Relaxed structures: Ga3SbS4

In Ga3SbS4, one Sb atom in 4 was replaced by As or Sn. All runs used one cell of 32 atoms, in which the atoms and the lattice relaxed.

As substituting for Sb in Ga3SbS4 (I4/mmm), 1 in 4, relaxed in PBE (VASP):
32
Lattice="5.4355 -5.4405 0.0073 -5.4355 -5.4405 -0.0073 -0.0146 5.4405 -10.9496" pbc="T T T"
S -0.009 -2.764 -10.947
S 2.745 0 -10.869
S -0.009 2.763 -10.947
Ga -0.01 -2.754 -8.269
Ga -2.747 0 -8.259
Ga 2.743 0 -8.318
Ga -0.01 2.753 -8.269
S -0.117 -5.441 -8.154
S -2.731 -2.823 -8.219
S 2.704 -2.618 -8.212
S 0.091 0 -8.174
Ga -0.024 -5.441 -5.605
Ga -0.015 0 -5.577
S -0.017 -8.122 -5.457
S 2.655 -5.441 -5.469
S -0.017 -2.76 -5.457
Sb -2.735 -2.73 -5.48
Sb 2.7 -2.71 -5.473
S -2.699 -5.441 -5.418
Ga -0.004 -8.138 -2.724
Ga -2.691 -5.441 -2.715
S -0.082 -5.441 -2.705
Ga 2.702 -5.441 -2.743
S -2.734 -2.807 -2.702
Ga -0.004 -2.743 -2.724
S 2.702 -2.633 -2.695
S 0.07 0 -2.542
As 0.07 0 -0.193
S -2.771 -5.441 -0.096
Sb 0.016 -5.441 -0.046
Ga -2.713 -2.712 -0.018
Ga 2.723 -2.728 -0.011

Sn substituting for Sb in Ga3SbS4 (I4/mmm), 1 in 4, relaxed in PBE (VASP):
{"group": "I4/mmm", "cell": {"a": 7.734, "c": 21.827}, "sites": [["Ga", "4c", 0, 0.5, 0], ["Ga", "4e", 0, 0, 0.2498], ["Ga", "16m", 0.2495, 0.2495, 0.1249], ["S", "4e", 0, 0, 0.1284], ["S", "4e", 0, 0, 0.3736], ["S", "8f", 0.25, 0.25, 0.25], ["S", "8g", 0, 0.5, 0.1241], ["S", "8h", 0.2485, 0.2485, 0.5], ["Sb", "2b", 0, 0, 0.5], ["Sb", "4d", 0, 0.5, 0.25], ["Sn", "2a", 0, 0, 0]]}
